Relaxed surfaces of TiCo (Pm-3m)

Miller indices refer to the conventional cell with roughly a = 3.0 Å. A slab's termination, or an adsorbate's site, needn't be the most stable one. Unless it was free, the lattice is the bulk crystal's, which may come from another functional.

A (110) slab (4 Co and 4 Ti atoms, net moment 1.1 μB), relaxed in RPBE:
8
Lattice="3.0135 0 0 0 4.2617 0 0 0 21.0925" pbc="T T F"
Ti 0 0 7.314
Co 1.507 2.131 7.604
Co 1.507 0 9.438
Ti 0 2.131 9.472
Ti 0 0 11.621
Co 1.507 2.131 11.655
Co 1.507 0 13.489
Ti 0 2.131 13.779

A (110) slab with N added as an adsorbate (8 Co, 1 N and 8 Ti atoms, net moment 2.6 μB), relaxed in RPBE with the first 8 atoms held:
17
Lattice="3.0135 4.2617 0 -3.0135 4.2617 0 0 0 21.0925" pbc="T T F"
Ti 0 0 6.064
Ti 0 4.262 6.064
Co -1.507 2.131 6.354
Co 1.507 2.131 6.354
Ti 0 2.131 8.222
Co -1.507 4.262 8.188
Co 1.507 4.262 8.188
Ti 0 6.393 8.222
Ti 0 4.262 10.319
Ti 0 0 10.401
Co -1.507 2.131 10.422
Co 1.507 2.131 10.422
Co -1.254 4.262 12.274
Co 1.254 4.262 12.274
Ti 0 2.019 12.553
Ti 0 6.505 12.553
N 0 0 12.784

A (110) slab with N added as an adsorbate (8 Co, 1 N and 8 Ti atoms, net moment 1.3 μB), relaxed in RPBE with the first 8 atoms held:
17
Lattice="3.0135 4.2617 0 -3.0135 4.2617 0 0 0 21.0925" pbc="T T F"
Ti 0 0 6.064
Ti 0 4.262 6.064
Co -1.507 2.131 6.354
Co 1.507 2.131 6.354
Ti 0 2.131 8.222
Co -1.507 4.262 8.188
Co 1.507 4.262 8.188
Ti 0 6.393 8.222
Co -1.507 2.137 10.295
Co 1.507 2.131 10.33
Ti 0.014 0.02 10.393
Ti -0.014 4.282 10.393
Co 1.507 4.237 12.131
Co -1.507 4.472 12.314
Ti -0.037 2.215 12.587
Ti 0.037 6.477 12.587
N -1.507 2.996 13.469
